Relaxed structures from a DFT study of the I2 stacking fault on (0001) in a random wurtzite Zn0.833Mg0.167O alloy

They can include metastable forms and reference structures, such as a clean host or a free molecule. Learned potentials proposed many of the starting structures, and made any amorphous part.

The alloy (Mg12O72Zn60), relaxed in r2SCAN:
144
Lattice="9.7194 -5.6115 0 0 11.223 0 -1.6199 -0.9353 15.6261" pbc="T T T"
Zn 4.854 -2.807 0.307
Zn 8.084 -2.809 0.316
Zn -0.014 0.001 0.324
Zn 3.246 0.003 0.315
Zn 6.479 0 0.311
Zn 1.623 2.818 0.318
Zn 4.867 2.815 0.314
Zn 8.103 2.818 0.318
Mg -0.007 5.619 0.324
Mg 3.247 5.605 0.325
Zn 6.474 5.596 0.316
Zn 1.62 8.426 0.319
O 4.866 -2.813 2.293
O 8.109 -2.807 2.301
O 0.005 0.008 2.304
O 3.241 0.003 2.297
O 6.485 -0.002 2.296
O 1.609 2.795 2.306
O 4.856 2.805 2.298
O 8.091 2.808 2.301
O -0.001 5.597 2.298
O 3.237 5.606 2.293
O 6.473 5.604 2.299
O 1.62 8.419 2.311
Zn 8.089 -4.682 2.922
Zn 3.257 -1.866 2.917
Zn 6.484 -1.878 2.918
Mg 1.63 0.93 2.923
Zn 4.867 0.93 2.921
Zn 8.105 0.938 2.932
Mg 0.002 3.735 2.931
Zn 3.229 3.734 2.927
Zn 6.47 3.737 2.942
Zn 1.618 6.541 2.937
Zn 4.853 6.541 2.932
Zn -0.012 9.361 2.924
O 8.098 -4.676 4.907
O 3.244 -1.868 4.896
O 6.487 -1.861 4.898
O 1.622 0.929 4.889
O 4.861 0.941 4.901
O 8.111 0.932 4.908
O 0.004 3.747 4.892
O 3.231 3.736 4.906
O 6.47 3.74 4.92
O 1.611 6.55 4.91
O 4.856 6.551 4.905
O 0.009 9.345 4.902
Zn 4.868 -2.793 5.521
Zn 8.109 -2.797 5.526
Zn 0.004 -0.007 5.527
Zn 3.244 0 5.526
Zn 6.481 0.013 5.531
Zn 1.607 2.792 5.536
Zn 4.843 2.803 5.549
Zn 8.102 2.806 5.525
Mg 0.005 5.602 5.524
Zn 3.232 5.611 5.522
Zn 6.472 5.618 5.54
Mg 1.634 8.419 5.506
O 4.863 -2.808 7.499
O 8.103 -2.805 7.501
O -0.006 0.002 7.503
O 3.238 -0.006 7.502
O 6.484 0.007 7.513
O 1.61 2.803 7.51
O 4.858 2.81 7.529
O 8.1 2.813 7.506
O 0.007 5.616 7.489
O 3.238 5.609 7.503
O 6.493 5.608 7.514
O 1.628 8.415 7.476
Mg 8.102 -4.666 8.114
Zn 3.239 -1.88 8.131
Zn 6.485 -1.871 8.124
Zn 1.618 0.926 8.127
Zn 4.849 0.93 8.138
Zn 8.12 0.943 8.133
Zn 3.223 3.741 8.141
Mg 6.483 3.742 8.123
Zn -0.007 3.756 8.135
Zn 4.865 6.54 8.118
Zn 1.62 6.554 8.133
Zn 0.018 9.347 8.118
O 8.102 -4.679 10.083
O 3.243 -1.872 10.104
O 6.481 -1.874 10.102
O 1.619 0.935 10.105
O 4.871 0.933 10.114
O 8.094 0.931 10.109
O -0.012 3.745 10.109
O 3.236 3.738 10.122
O 6.473 3.731 10.096
O 4.861 6.538 10.1
O 1.617 6.553 10.106
O 0.006 9.356 10.097
Zn 4.866 -2.816 10.721
Zn 8.092 -2.82 10.734
Zn -0.004 0.002 10.733
Zn 3.245 0.003 10.724
Mg 6.482 -0.013 10.718
Zn 1.602 2.808 10.733
Mg 4.855 2.799 10.718
Zn 8.108 2.808 10.724
Zn -0.001 5.619 10.738
Zn 3.233 5.618 10.733
Zn 6.492 5.606 10.729
Zn 1.621 8.423 10.734
O 4.86 -2.802 12.7
O 8.093 -2.803 12.71
O -0.007 -0.001 12.707
O 3.242 0.008 12.705
O 6.485 0.002 12.689
O 1.619 2.807 12.71
O 4.866 2.819 12.686
O 8.101 2.807 12.703
O 0.005 5.608 12.714
O 3.239 5.602 12.711
O 6.479 5.604 12.706
O 1.623 8.421 12.709
Zn 8.09 -4.673 13.337
Zn 3.243 -1.862 13.328
Zn 6.472 -1.862 13.342
Zn 1.612 0.935 13.33
Zn 8.104 0.939 13.337
Zn 4.87 0.951 13.324
Zn -0.003 3.73 13.347
Mg 3.246 3.728 13.318
Mg 6.484 3.735 13.318
Zn 1.627 6.554 13.339
Zn 4.859 6.551 13.322
Zn 0 9.349 13.336
O 8.098 -4.672 15.319
O 3.241 -1.871 15.31
O 6.485 -1.867 15.321
O 1.621 0.94 15.314
O 4.864 0.938 15.311
O 8.099 0.934 15.321
O 3.23 3.745 15.292
O 6.477 3.744 15.292
O -0.004 3.759 15.331
O 1.615 6.536 15.323
O 4.854 6.539 15.309
O -0.003 9.36 15.319

The alloy (Mg12O72Zn60), relaxed in r2SCAN:
144
Lattice="9.7194 -5.6115 0 0 11.223 0 0 1.8705 15.6256" pbc="T T T"
Zn 8.096 -2.814 0.316
Zn 3.239 0.01 0.318
Zn 6.471 0.005 0.307
Zn 9.708 -0.002 0.317
Zn 1.615 2.809 0.322
Zn 4.868 2.814 0.318
Zn 8.101 2.806 0.316
Zn 3.251 5.621 0.32
Zn 6.489 5.606 0.318
Zn 9.716 5.612 0.318
Mg 1.614 8.422 0.323
Mg 4.866 8.412 0.317
O 8.094 -2.813 2.301
O 3.24 0.002 2.31
O 6.485 -0.006 2.293
O 1.627 2.814 2.305
O 4.862 2.81 2.297
O 8.106 2.803 2.298
O 0.011 5.609 2.302
O 3.231 5.599 2.305
O 6.477 5.608 2.299
O 9.71 5.611 2.301
O 1.619 8.401 2.298
O 4.858 8.412 2.287
Zn 6.472 -1.876 2.93
Zn 9.711 -1.877 2.923
Zn 1.606 0.943 2.922
Zn 4.876 0.94 2.917
Zn 8.104 0.926 2.919
Mg 3.251 3.736 2.925
Zn 6.488 3.734 2.925
Mg 1.624 6.539 2.932
Zn 4.851 6.542 2.924
Zn 8.091 6.543 2.941
Zn 3.239 9.346 2.934
Zn 0.007 9.354 2.933
O 6.476 -1.866 4.904
O 9.718 -1.87 4.909
O 1.628 0.928 4.901
O 4.864 0.938 4.895
O 8.107 0.945 4.899
O 3.242 3.735 4.89
O 6.481 3.746 4.904
O 4.851 6.543 4.904
O 8.09 6.546 4.92
O 1.624 6.552 4.892
O 0.012 9.348 4.909
O 3.231 9.356 4.908
Zn 8.091 -2.799 5.539
Mg 3.253 0.002 5.505
Zn 6.487 0.012 5.521
Zn 1.624 2.798 5.527
Zn 4.864 2.805 5.527
Zn 8.102 2.818 5.533
Zn 0.01 5.62 5.526
Zn 3.228 5.598 5.535
Zn 6.464 5.61 5.548
Mg 1.626 8.408 5.524
Zn 4.852 8.417 5.521
Zn 0.002 11.224 5.525
O 8.112 -2.81 7.514
O 3.248 -0.002 7.475
O 6.482 -0.002 7.499
O 1.613 2.807 7.503
O 4.858 2.799 7.503
O 8.103 2.813 7.515
O 0.003 5.612 7.501
O 3.23 5.609 7.51
O 6.478 5.616 7.528
O 1.627 8.422 7.489
O 4.858 8.415 7.502
O 0 11.231 7.505
Zn 6.485 -1.877 8.119
Zn 1.638 0.929 8.119
Zn 4.858 0.925 8.132
Zn 8.103 0.934 8.124
Zn 3.237 3.732 8.126
Zn 6.467 3.737 8.138
Mg 0.002 3.751 8.113
Zn 4.843 6.548 8.141
Mg 8.103 6.548 8.124
Zn 1.613 6.563 8.134
Zn 0.021 9.361 8.132
Zn 3.241 9.36 8.133
O 6.481 -1.878 10.101
O 1.626 0.937 10.099
O 4.861 0.933 10.105
O 8.098 0.931 10.102
O 0.003 3.738 10.082
O 3.238 3.741 10.104
O 6.488 3.741 10.114
O 9.713 3.737 10.108
O 4.854 6.547 10.121
O 8.092 6.536 10.098
O 1.608 6.552 10.108
O 3.238 9.36 10.105
Zn 8.111 -2.812 10.728
Zn 3.241 0.005 10.74
Zn 6.483 -0.01 10.726
Zn 9.711 -0.014 10.731
Zn 1.616 2.807 10.732
Zn 4.863 2.808 10.724
Mg 8.099 2.793 10.713
Zn 3.222 5.614 10.731
Mg 6.472 5.607 10.72
Zn 1.619 8.427 10.734
Zn 4.853 8.426 10.735
Zn 0.009 11.225 10.728
O 8.101 -2.816 12.705
O 3.242 0.002 12.713
O 6.477 0.005 12.704
O 9.713 0.003 12.707
O 1.614 2.805 12.706
O 4.859 2.814 12.705
O 8.098 2.808 12.684
O 3.238 5.613 12.708
O 6.479 5.629 12.688
O 1.624 8.417 12.71
O 4.861 8.412 12.712
O 0.001 11.221 12.707
Zn 6.487 -1.867 13.326
Zn 9.711 -1.866 13.331
Zn 1.62 0.935 13.339
Zn 4.86 0.949 13.339
Zn 8.094 0.947 13.335
Zn 3.231 3.743 13.332
Zn 9.716 3.733 13.335
Zn 6.485 3.76 13.32
Zn 1.616 6.542 13.335
Mg 4.857 6.54 13.322
Mg 8.103 6.538 13.319
Zn 3.246 9.35 13.346
O 6.476 -1.872 15.313
O 1.62 0.932 15.323
O 4.855 0.927 15.321
O 8.094 0.931 15.315
O 0 3.742 15.315
O 3.241 3.748 15.317
O 6.481 3.744 15.306
O 8.103 6.544 15.293
O 1.621 6.552 15.318
O 4.862 6.55 15.295
O 0.006 9.354 15.318
O 3.238 9.369 15.33

The alloy (Mg12O72Zn60), relaxed in r2SCAN:
144
Lattice="9.7194 -5.6115 0 0 11.223 0 1.6199 -0.9353 15.6271" pbc="T T T"
Zn 4.862 -2.795 0.318
Zn 8.09 -2.805 0.308
Zn 3.233 0.006 0.32
Zn 6.486 0.01 0.315
Zn 9.722 -0.005 0.313
Zn 1.606 2.802 0.316
Zn 4.863 2.832 0.316
Zn 8.107 2.817 0.316
Mg 3.239 5.617 0.328
Mg 6.481 5.605 0.328
Zn 9.706 5.599 0.316
Zn 1.624 8.422 0.315
O 4.86 -2.802 2.31
O 8.104 -2.812 2.293
O 3.246 0.009 2.303
O 6.481 0.006 2.296
O 9.726 -0.002 2.297
O 1.629 2.804 2.301
O 4.849 2.797 2.302
O 8.096 2.806 2.299
O 3.24 5.597 2.3
O 6.476 5.607 2.294
O 9.711 5.604 2.3
O 1.612 8.418 2.301
Zn 3.226 -1.861 2.922
Zn 6.496 -1.863 2.917
Zn 9.723 -1.879 2.919
Zn 1.609 0.929 2.921
Mg 4.869 0.933 2.921
Zn 8.108 0.931 2.921
Mg 3.242 3.734 2.933
Zn 6.469 3.735 2.927
Zn 9.711 3.737 2.941
Zn 1.625 6.549 2.933
Zn 4.857 6.544 2.939
Zn 8.091 6.542 2.933
O 8.095 -4.672 4.906
O 6.484 -1.868 4.895
O 9.727 -1.861 4.899
O 1.618 0.935 4.907
O 4.862 0.93 4.887
O 8.101 0.941 4.901
O 3.244 3.746 4.893
O 6.471 3.736 4.906
O 9.71 3.74 4.92
O 1.632 6.543 4.909
O 4.851 6.551 4.911
O 3.249 9.346 4.901
Zn 9.712 -5.605 5.54
Mg 4.874 -2.803 5.506
Zn 8.107 -2.793 5.521
Zn 3.244 -0.007 5.525
Zn 6.484 0.001 5.525
Zn 9.721 0.012 5.532
Zn 1.629 2.813 5.527
Zn 4.847 2.792 5.537
Zn 8.084 2.804 5.548
Mg 3.245 5.602 5.525
Zn 6.472 5.611 5.523
Zn 1.623 8.418 5.525
O 9.732 -5.616 7.514
O 4.868 -2.808 7.476
O 8.102 -2.808 7.499
O 3.233 0.002 7.502
O 6.478 -0.006 7.501
O 9.723 0.007 7.514
O 1.623 2.806 7.502
O 4.85 2.803 7.51
O 8.098 2.81 7.528
O 3.247 5.616 7.489
O 6.478 5.609 7.503
O 1.62 8.425 7.506
Zn 3.258 -1.876 8.117
Zn 6.479 -1.879 8.131
Zn 9.723 -1.872 8.124
Mg 1.622 0.944 8.114
Zn 4.858 0.926 8.127
Zn 8.088 0.931 8.138
Zn 6.463 3.741 8.141
Mg 9.723 3.742 8.124
Zn 3.233 3.756 8.134
Zn 8.105 6.54 8.12
Zn 1.641 6.555 8.132
Zn 4.861 6.554 8.134
O 3.247 -1.869 10.097
O 6.484 -1.872 10.104
O 9.719 -1.874 10.102
O 1.621 0.93 10.083
O 4.859 0.934 10.104
O 8.109 0.935 10.114
O 3.228 3.744 10.108
O 6.475 3.739 10.122
O 9.712 3.73 10.098
O 1.616 6.541 10.108
O 8.101 6.538 10.101
O 4.859 6.553 10.106
Zn 4.863 -2.8 10.735
Zn 8.104 -2.817 10.724
Zn 3.236 0.001 10.732
Zn 6.484 0.002 10.726
Mg 9.72 -0.013 10.714
Zn 1.611 2.79 10.73
Zn 4.842 2.806 10.732
Mg 8.093 2.8 10.721
Zn 3.241 5.618 10.736
Zn 6.474 5.617 10.737
Zn 9.729 5.605 10.732
Zn 1.63 8.418 10.722
O 4.867 -2.802 12.709
O 8.099 -2.801 12.703
O 3.232 -0.004 12.707
O 6.481 0.008 12.706
O 9.722 0.005 12.685
O 1.612 2.804 12.706
O 4.857 2.803 12.708
O 8.102 2.821 12.689
O 3.25 5.607 12.713
O 6.481 5.601 12.714
O 9.714 5.6 12.708
O 1.625 8.412 12.701
Zn 8.098 -4.666 13.332
Zn 6.484 -1.86 13.337
Zn 9.716 -1.857 13.333
Zn 1.608 0.935 13.332
Zn 4.851 0.933 13.333
Zn 8.108 0.953 13.326
Zn 3.232 3.729 13.338
Mg 6.477 3.725 13.325
Mg 9.73 3.727 13.317
Zn 1.626 6.54 13.331
Zn 4.871 6.555 13.341
Zn 3.242 9.345 13.331
O 3.237 -1.867 15.315
O 6.48 -1.861 15.319
O 9.72 -1.869 15.313
O 1.613 0.929 15.315
O 4.861 0.942 15.317
O 8.101 0.945 15.311
O 3.248 3.743 15.322
O 9.706 3.746 15.292
O 6.477 3.765 15.302
O 1.622 6.546 15.315
O 4.862 6.544 15.325
O 8.094 6.536 15.32

The alloy (Mg12O72Zn60), relaxed in r2SCAN:
144
Lattice="9.7194 -5.6115 0 0 11.223 0 0 -1.8705 15.6257" pbc="T T T"
Zn 8.102 -4.675 0.312
Zn 3.239 -1.888 0.304
Zn 6.488 -1.869 0.303
Zn 1.616 0.926 0.316
Zn 4.864 0.937 0.31
Zn 8.094 0.949 0.309
Zn 0.002 3.744 0.307
Zn 3.252 3.741 0.305
Zn 6.472 3.75 0.312
Zn 9.701 3.745 0.314
Mg 4.869 6.548 0.294
Mg 1.612 6.55 0.291
O 8.102 -4.672 2.295
O 3.24 -1.875 2.29
O 6.478 -1.864 2.288
O 1.632 0.933 2.298
O 4.849 0.931 2.292
O 8.099 0.944 2.293
O 0.007 3.742 2.29
O 3.232 3.734 2.29
O 6.481 3.745 2.294
O 9.718 3.74 2.298
O 1.621 6.539 2.267
O 4.863 6.544 2.268
Zn 4.864 -2.813 2.915
Zn 8.1 -2.793 2.914
Zn 0.006 0.003 2.92
Mg 3.239 -0.016 2.915
Zn 6.478 0.011 2.917
Zn 9.718 0.005 2.922
Mg 1.615 2.797 2.91
Zn 4.861 2.806 2.913
Zn 8.096 2.811 2.937
Zn 3.249 5.609 2.922
Zn 6.477 5.618 2.924
Zn 1.619 8.403 2.917
O 4.859 -2.807 4.897
O 8.107 -2.793 4.9
O 0.001 0.003 4.911
O 3.241 -0.005 4.885
O 6.48 0.007 4.903
O 1.624 2.819 4.88
O 4.85 2.804 4.901
O 8.091 2.807 4.921
O 0.016 5.607 4.905
O 3.228 5.618 4.903
O 6.474 5.617 4.904
O 1.634 8.406 4.901
Zn 6.488 -3.727 5.52
Zn 1.625 -0.946 5.526
Zn 4.863 -0.936 5.523
Zn 8.104 -0.918 5.531
Zn 0.014 1.884 5.523
Zn 3.224 1.86 5.529
Zn 6.462 1.871 5.547
Mg 1.628 4.669 5.536
Zn 4.849 4.678 5.519
Zn 8.091 4.686 5.537
Zn 0.004 7.482 5.523
Mg 3.254 7.48 5.525
O 6.483 -3.743 7.499
O 1.614 -0.936 7.501
O 4.858 -0.943 7.499
O 8.104 -0.926 7.514
O 0.006 1.873 7.499
O 3.229 1.868 7.505
O 6.476 1.876 7.527
O 1.629 4.681 7.497
O 4.856 4.674 7.501
O 8.111 4.673 7.513
O 0 7.489 7.505
O 3.248 7.477 7.49
Zn 4.861 -2.814 8.133
Zn 8.105 -2.806 8.12
Mg 0.002 0.01 8.11
Zn 3.237 -0.009 8.123
Zn 6.467 -0.004 8.134
Zn 1.613 2.82 8.138
Zn 4.842 2.807 8.14
Mg 8.102 2.807 8.12
Zn 0.02 5.621 8.136
Zn 3.243 5.615 8.145
Zn 6.484 5.605 8.119
Zn 1.635 8.412 8.121
O 4.863 -2.808 10.106
O 8.1 -2.809 10.098
O 0.002 -0.004 10.079
O 3.238 -0.002 10.1
O 6.488 -0.001 10.111
O 9.715 -0.005 10.111
O 1.608 2.81 10.112
O 4.854 2.805 10.122
O 8.091 2.795 10.094
O 3.239 5.614 10.117
O 6.48 5.602 10.102
O 1.625 8.418 10.1
Zn 6.486 -3.752 10.722
Zn 9.709 -3.757 10.729
Zn 1.615 -0.934 10.731
Zn 4.863 -0.933 10.723
Mg 8.098 -0.948 10.712
Zn 3.223 1.869 10.73
Mg 6.473 1.865 10.718
Zn 1.618 4.683 10.745
Zn 4.856 4.681 10.745
Zn 8.111 4.669 10.728
Zn 0.006 7.484 10.725
Zn 3.242 7.488 10.736
O 6.482 -3.733 12.701
O 9.71 -3.743 12.704
O 1.611 -0.942 12.705
O 4.859 -0.93 12.704
O 8.098 -0.931 12.682
O 3.238 1.863 12.706
O 6.481 1.884 12.687
O 9.715 1.872 12.704
O 1.622 4.672 12.724
O 4.866 4.664 12.726
O 8.1 4.666 12.704
O 3.243 7.485 12.71
Zn 9.711 -5.611 13.331
Zn 4.863 -2.798 13.333
Zn 8.098 -2.79 13.334
Zn 3.228 -0.008 13.33
Zn 6.484 0.015 13.32
Zn 9.712 0.002 13.331
Zn 1.616 2.787 13.334
Mg 4.857 2.784 13.32
Mg 8.099 2.799 13.322
Zn 3.249 5.618 13.339
Zn 6.491 5.624 13.326
Zn 1.618 8.407 13.333
O 4.859 -2.807 15.309
O 8.103 -2.795 15.308
O 0.003 0 15.308
O 3.237 -0.005 15.308
O 6.476 0.008 15.301
O 9.717 0.004 15.308
O 1.623 2.81 15.31
O 4.861 2.816 15.288
O 8.093 2.811 15.292
O 3.241 5.596 15.315
O 6.483 5.613 15.307
O 1.616 8.41 15.311

The alloy (Mg12O72Zn60), relaxed in r2SCAN:
144
Lattice="9.7194 -5.6115 0 0 11.223 0 1.6199 0.9353 15.6263" pbc="T T T"
Zn 6.492 -1.872 0.305
Zn 9.729 -1.87 0.31
Zn 1.622 0.931 0.315
Zn 4.859 0.923 0.308
Zn 8.091 0.95 0.304
Zn 3.243 3.738 0.312
Zn 6.472 3.753 0.312
Zn 9.702 3.751 0.311
Zn 8.105 6.548 0.312
Mg 1.604 6.562 0.286
Mg 4.874 6.554 0.293
Zn 3.241 9.342 0.305
O 6.481 -1.876 2.288
O 9.723 -1.865 2.294
O 1.619 0.934 2.299
O 4.861 0.932 2.289
O 8.1 0.944 2.288
O 3.252 3.742 2.297
O 6.467 3.737 2.293
O 9.72 3.746 2.294
O 1.631 6.543 2.263
O 4.846 6.533 2.268
O 8.1 6.546 2.295
O 3.242 9.341 2.291
Zn 8.106 -2.804 2.919
Zn 3.241 -0.012 2.915
Zn 6.485 -0.004 2.911
Zn 9.728 0.017 2.912
Zn 1.628 2.81 2.917
Mg 4.857 2.792 2.916
Zn 8.096 2.819 2.918
Mg 3.232 5.606 2.921
Zn 6.472 5.616 2.915
Zn 9.718 5.614 2.936
Zn 1.612 8.407 2.92
Zn 4.869 8.395 2.922
O 8.096 -2.802 4.902
O 3.254 -0.011 4.901
O 6.479 -0.001 4.895
O 9.727 0.012 4.897
O 1.621 2.808 4.909
O 4.86 2.801 4.886
O 8.1 2.812 4.904
O 3.243 5.624 4.887
O 6.469 5.609 4.901
O 9.712 5.611 4.921
O 1.635 8.409 4.904
O 4.848 8.421 4.905
Zn 9.712 -3.733 5.537
Mg 4.874 -0.938 5.522
Zn 8.108 -0.922 5.516
Zn 3.244 1.859 5.526
Zn 6.482 1.869 5.523
Zn 9.722 1.886 5.532
Zn 1.631 4.687 5.526
Zn 4.845 4.665 5.533
Zn 8.081 4.677 5.546
Mg 3.247 7.474 5.54
Zn 6.471 7.484 5.519
Zn 1.625 10.286 5.52
O 9.732 -3.744 7.513
O 4.868 -0.941 7.487
O 8.103 -0.938 7.496
O 3.233 1.87 7.501
O 6.477 1.863 7.499
O 9.724 1.879 7.514
O 1.625 4.678 7.5
O 4.849 4.674 7.507
O 8.096 4.682 7.526
O 3.248 7.487 7.5
O 6.477 7.48 7.502
O 1.62 10.294 7.503
Zn 8.104 -2.812 8.118
Zn 3.256 -0.006 8.119
Zn 6.481 -0.009 8.131
Zn 9.724 -0.001 8.121
Mg 1.622 2.815 8.111
Zn 4.857 2.797 8.124
Zn 8.086 2.802 8.135
Zn 3.233 5.626 8.139
Zn 6.462 5.613 8.141
Mg 9.722 5.613 8.119
Zn 1.639 8.427 8.138
Zn 4.864 8.421 8.146
O 8.099 -2.816 10.101
O 3.245 0.001 10.098
O 6.483 -0.002 10.104
O 9.72 -0.003 10.098
O 1.622 2.802 10.08
O 4.857 2.804 10.101
O 8.107 2.805 10.111
O 3.228 5.617 10.113
O 6.474 5.611 10.123
O 9.71 5.601 10.093
O 1.614 8.413 10.113
O 4.859 8.42 10.117
Zn 9.731 -3.748 10.727
Zn 4.862 -0.929 10.735
Zn 8.106 -0.946 10.721
Zn 3.235 1.872 10.731
Zn 6.483 1.873 10.723
Mg 9.717 1.857 10.713
Zn 1.61 4.66 10.731
Zn 4.843 4.676 10.731
Mg 8.092 4.671 10.719
Zn 3.238 7.489 10.746
Zn 6.476 7.487 10.747
Zn 1.626 10.292 10.724
O 9.721 -3.751 12.703
O 4.863 -0.932 12.708
O 8.104 -0.928 12.699
O 3.231 1.865 12.705
O 6.479 1.875 12.703
O 9.716 1.875 12.683
O 1.612 4.675 12.706
O 4.857 4.67 12.707
O 8.1 4.69 12.688
O 3.242 7.48 12.725
O 6.486 7.47 12.727
O 1.616 10.292 12.703
Zn 8.113 -2.793 13.324
Zn 3.238 -0.009 13.333
Zn 6.484 0.006 13.329
Zn 9.719 0.015 13.336
Zn 1.612 2.807 13.332
Zn 4.849 2.798 13.33
Zn 8.102 2.822 13.322
Zn 3.237 5.594 13.335
Mg 6.475 5.59 13.324
Mg 9.718 5.605 13.32
Zn 1.61 8.422 13.327
Zn 4.87 8.426 13.341
O 8.108 -2.804 15.304
O 3.238 -0.003 15.312
O 6.483 -0.008 15.305
O 9.727 0.009 15.311
O 1.625 2.806 15.31
O 4.86 2.802 15.308
O 8.09 2.813 15.302
O 3.243 5.622 15.313
O 6.476 5.623 15.292
O 9.712 5.618 15.289
O 1.611 8.428 15.304
O 4.861 8.405 15.317

The alloy (Mg12O72Zn60), relaxed in r2SCAN:
144
Lattice="9.7194 -5.6115 0 0 11.223 0 -1.6199 0.9353 15.6263" pbc="T T T"
Zn 8.103 -4.678 0.314
Zn 6.492 -1.869 0.309
Zn 1.622 0.921 0.31
Zn 4.86 0.937 0.303
Zn 8.09 0.952 0.309
Zn 0.005 3.734 0.314
Zn 3.251 3.744 0.306
Zn 6.471 3.752 0.311
Mg 1.62 6.558 0.286
Mg 4.872 6.551 0.298
Zn 3.243 9.345 0.301
Zn -0.016 9.353 0.311
O 6.482 -1.867 2.294
O 1.619 0.932 2.29
O 4.859 0.944 2.286
O 8.105 0.936 2.291
O 0.011 3.739 2.298
O 3.229 3.739 2.291
O 6.477 3.751 2.293
O 1.604 6.534 2.263
O 4.86 6.548 2.273
O 8.096 6.544 2.298
O 0 9.343 2.292
O 3.241 9.347 2.288
Zn 8.106 -2.802 2.919
Zn 3.244 -0.004 2.91
Zn 6.478 0.011 2.914
Mg 1.62 2.793 2.915
Zn 4.855 2.818 2.917
Zn 8.088 2.807 2.923
Mg -0.005 5.603 2.916
Zn 3.236 5.62 2.911
Zn 6.469 5.62 2.94
Zn 1.628 8.396 2.92
Zn 4.863 8.413 2.922
Zn -0.001 11.215 2.918
O 4.855 -2.802 4.902
O 8.101 -2.804 4.911
O 3.239 -0.002 4.895
O 6.486 0.012 4.9
O 1.621 2.801 4.886
O 4.859 2.812 4.903
O 8.113 2.801 4.908
O 0.004 5.624 4.884
O 3.229 5.61 4.897
O 6.47 5.612 4.922
O 1.608 8.42 4.903
O 0.013 11.212 4.903
Zn 6.472 -3.731 5.538
Mg 1.634 -0.939 5.522
Zn 4.867 -0.923 5.517
Zn 8.112 -0.923 5.524
Zn 0.005 1.86 5.527
Zn 3.242 1.869 5.523
Zn 6.481 1.886 5.532
Zn 1.605 4.666 5.53
Zn 4.84 4.677 5.546
Zn 8.103 4.676 5.523
Mg 0.006 7.474 5.538
Zn 3.23 7.484 5.52
O 6.491 -3.744 7.514
O 1.628 -0.941 7.487
O 4.862 -0.938 7.497
O 8.105 -0.933 7.5
O -0.006 1.871 7.502
O 3.237 1.863 7.499
O 6.484 1.879 7.515
O 1.609 4.675 7.506
O 4.855 4.682 7.526
O 8.099 4.683 7.505
O 0.008 7.487 7.499
O 3.237 7.48 7.502
Mg 8.101 -2.796 8.111
Zn 0.016 -0.006 8.12
Zn 3.241 -0.008 8.132
Zn 6.484 -0.001 8.12
Zn 1.618 2.797 8.123
Zn 4.846 2.802 8.135
Zn 8.119 2.815 8.137
Zn -0.007 5.626 8.139
Zn 3.222 5.613 8.141
Mg 6.481 5.613 8.12
Zn 1.623 8.421 8.145
Zn 4.864 8.411 8.119
O 8.102 -2.81 10.08
O 0.005 0.001 10.099
O 3.244 -0.002 10.105
O 6.48 -0.004 10.098
O 1.618 2.805 10.101
O 4.868 2.805 10.112
O 8.095 2.8 10.113
O -0.012 5.616 10.113
O 3.234 5.611 10.122
O 6.471 5.601 10.094
O 1.619 8.42 10.117
O 4.86 8.408 10.102
Zn 6.491 -3.748 10.728
Zn 8.089 -0.951 10.73
Zn 1.623 -0.929 10.734
Zn 4.866 -0.946 10.723
Zn -0.005 1.872 10.73
Zn 3.243 1.873 10.723
Mg 6.478 1.857 10.712
Zn 1.603 4.676 10.73
Mg 4.853 4.671 10.719
Zn 8.105 4.679 10.723
Zn -0.001 7.489 10.746
Zn 3.237 7.487 10.746
O 1.626 -0.931 12.708
O 4.864 -0.928 12.702
O 8.092 -0.937 12.705
O -0.009 1.864 12.704
O 3.239 1.876 12.703
O 6.478 1.873 12.682
O 1.618 4.671 12.707
O 4.861 4.69 12.687
O 8.095 4.677 12.702
O 0.004 7.479 12.726
O 3.248 7.471 12.726
O 6.481 7.471 12.704
Zn 4.873 -2.793 13.328
Zn 8.091 -2.805 13.332
Zn 3.246 0.008 13.332
Zn 6.48 0.015 13.338
Zn 1.608 2.799 13.328
Zn 4.865 2.822 13.32
Zn 8.092 2.807 13.33
Zn -0.004 5.593 13.337
Mg 3.237 5.591 13.321
Mg 6.48 5.604 13.321
Zn 1.632 8.426 13.339
Zn -0.002 11.213 13.328
O 4.866 -2.803 15.309
O 8.103 -2.81 15.309
O 3.245 0 15.309
O 6.487 0.009 15.312
O 1.617 2.804 15.306
O 4.855 2.816 15.3
O 8.098 2.807 15.306
O 0.001 5.618 15.313
O 3.24 5.625 15.29
O 6.474 5.615 15.291
O 1.629 8.408 15.315
O -0.003 11.213 15.306
